Relaxed surfaces of ThY3Cu8 (Pmm2)

Miller indices refer to the conventional cell with roughly a = 4.3 Å, b = 6.9 Å, c = 7.3 Å. A slab's termination, or an adsorbate's site, needn't be the most stable one. Unless it was free, the lattice is the bulk crystal's, which may come from another functional.

A (011) slab (24 Cu, 3 Th and 9 Y atoms), relaxed in r2SCAN with the first 12 atoms held:
36
Lattice="4.2719 0 0 0 10.0557 0 0 0 28.6191" pbc="T T F"
Y 0 4.625 12.827
Cu 2.136 2.56 12.906
Cu 0 7.581 12.86
Y 2.136 9.578 12.897
Cu 2.136 6.671 13.715
Cu 0 1.659 13.753
Cu 2.136 4.413 14.883
Cu 0 9.486 14.892
Cu 0 3.51 15.727
Cu 2.136 8.574 15.746
Y 2.136 1.495 15.761
Th 0 6.49 15.792
Y 2.136 4.908 7.924
Y 0 9.922 7.892
Cu 0 2.936 8.145
Cu 2.136 7.956 8.126
Cu 2.136 1.945 8.633
Cu 0 6.992 8.635
Cu 0 4.842 9.846
Cu 2.136 9.81 9.843
Cu 2.136 3.897 10.699
Cu 0 8.89 10.695
Th 0 1.792 10.811
Y 2.136 6.864 10.764
Y 0 9.32 17.803
Cu 0 2.177 17.872
Y 2.136 4.184 17.93
Cu 2.136 7.214 17.931
Cu 2.136 1.273 18.753
Cu 0 6.283 18.793
Cu 0 4.148 20.029
Cu 2.136 9.147 19.952
Cu 0 8.176 20.442
Cu 2.136 3.167 20.609
Th 0 1.179 20.699
Y 2.136 6.229 20.715

A (010) slab (16 Cu, 2 Th and 6 Y atoms), relaxed in r2SCAN with the first 10 atoms held:
24
Lattice="4.2719 0 0 0 7.3367 0 0 0 28.0209" pbc="T T F"
Cu 2.136 4.893 12.64
Cu 0 6.142 12.641
Cu 0 1.21 13.334
Cu 2.136 2.446 13.332
Y 0 4.007 14.687
Y 2.136 7.054 14.687
Cu 0 1.21 16.04
Cu 2.136 2.446 16.041
Cu 2.136 4.893 16.733
Cu 0 6.142 16.732
Y 0 3.777 7.854
Y 2.136 7.222 7.873
Cu 0 1.201 9.256
Cu 2.136 2.42 9.251
Cu 2.136 4.883 9.564
Cu 0 6.111 9.567
Y 2.136 0.148 11.218
Th 0 3.419 11.219
Th 0 3.33 18.148
Y 2.136 0.21 18.191
Cu 2.136 4.858 19.447
Cu 0 6.043 19.368
Cu 0 1.098 20.019
Cu 2.136 2.43 20.032

A (021) slab (32 Cu, 4 Th and 12 Y atoms), relaxed in r2SCAN with the first 18 atoms held:
48
Lattice="4.2719 0 0 0 16.2049 0 0 0 28.0119" pbc="T T F"
Y 2.136 4.122 11.797
Cu 2.136 7.168 11.866
Cu 0 6.047 12.389
Cu 2.136 15.579 12.526
Y 0 1.363 13.091
Cu 0 14.461 13.052
Th 0 8.862 13.373
Cu 0 11.989 13.446
Cu 0 4.163 14.037
Cu 2.136 10.857 13.975
Cu 2.136 3.033 14.568
Y 2.136 6.051 14.691
Y 2.136 13.683 14.911
Cu 2.136 0.524 14.979
Cu 0 15.609 15.502
Cu 2.136 8.936 15.64
Cu 0 7.818 16.166
Y 0 10.924 16.204
Cu 0 1.26 8.057
Cu 2.136 0.136 8.354
Y 2.136 3.132 8.537
Y 2.136 10.907 8.767
Cu 2.136 13.895 8.934
Cu 0 12.742 9.427
Cu 2.136 5.94 9.631
Cu 0 4.883 9.875
Y 0 7.878 9.965
Th 0 15.553 10.243
Cu 0 2.469 10.339
Cu 0 10.69 10.752
Cu 2.136 1.335 10.914
Cu 2.136 9.598 11.3
Y 2.136 12.66 11.605
Th 0 2.228 16.446
Cu 0 5.417 16.726
Cu 0 13.683 17.098
Cu 2.136 4.297 17.254
Cu 2.136 12.549 17.667
Y 2.136 15.562 17.844
Y 2.136 7.136 18.012
Cu 2.136 10.119 18.161
Cu 0 9.056 18.391
Cu 2.136 2.206 18.605
Cu 0 1.043 19.107
Y 0 4.105 19.221
Th 0 11.835 19.514
Cu 0 14.818 19.651
Cu 2.136 13.713 20.047

A (120) slab (32 Cu, 4 Th and 12 Y atoms), relaxed in r2SCAN with the first 20 atoms held:
48
Lattice="7.3367 0 0 0 10.9675 0 0 0 25.5644" pbc="T T F"
Y 0.282 2.836 10.774
Y 7.1 8.32 10.774
Cu 1.195 10.857 11.028
Cu 6.126 5.348 11.059
Cu 4.89 1.986 11.829
Cu 2.444 7.447 11.858
Y 3.33 4.5 12.113
Th 3.996 9.983 12.113
Cu 2.444 1.552 12.368
Cu 4.89 7.013 12.397
Cu 6.126 3.651 13.167
Cu 1.195 9.11 13.198
Y 7.1 0.68 13.453
Y 0.282 6.164 13.453
Cu 1.195 3.217 13.707
Cu 6.126 8.676 13.738
Cu 4.89 5.314 14.508
Cu 2.444 10.775 14.537
Th 3.996 2.344 14.792
Y 3.33 7.827 14.792
Cu 1.087 2.386 8.082
Cu 6.22 7.849 8.079
Y 7.055 5.028 8.199
Y 0.257 10.538 8.244
Cu 6.097 2.061 8.545
Cu 1.22 7.523 8.515
Cu 2.432 4.07 9.189
Cu 4.9 9.566 9.209
Y 3.421 1.252 9.431
Th 3.89 6.695 9.445
Cu 2.486 9.302 9.616
Cu 4.835 3.808 9.652
Cu 6.122 0.319 10.488
Cu 1.194 5.768 10.49
Cu 2.44 4.881 15.057
Cu 4.904 10.352 15.093
Cu 6.169 6.85 15.925
Cu 1.17 1.347 15.953
Y 7.178 3.966 16.14
Y 0.206 9.423 16.125
Cu 6.133 1.077 16.399
Cu 1.209 6.594 16.377
Cu 4.893 8.595 17.033
Cu 2.458 3.068 17.097
Th 3.968 5.603 17.325
Y 3.377 0.098 17.355
Cu 4.83 2.795 17.525
Cu 2.556 8.261 17.509
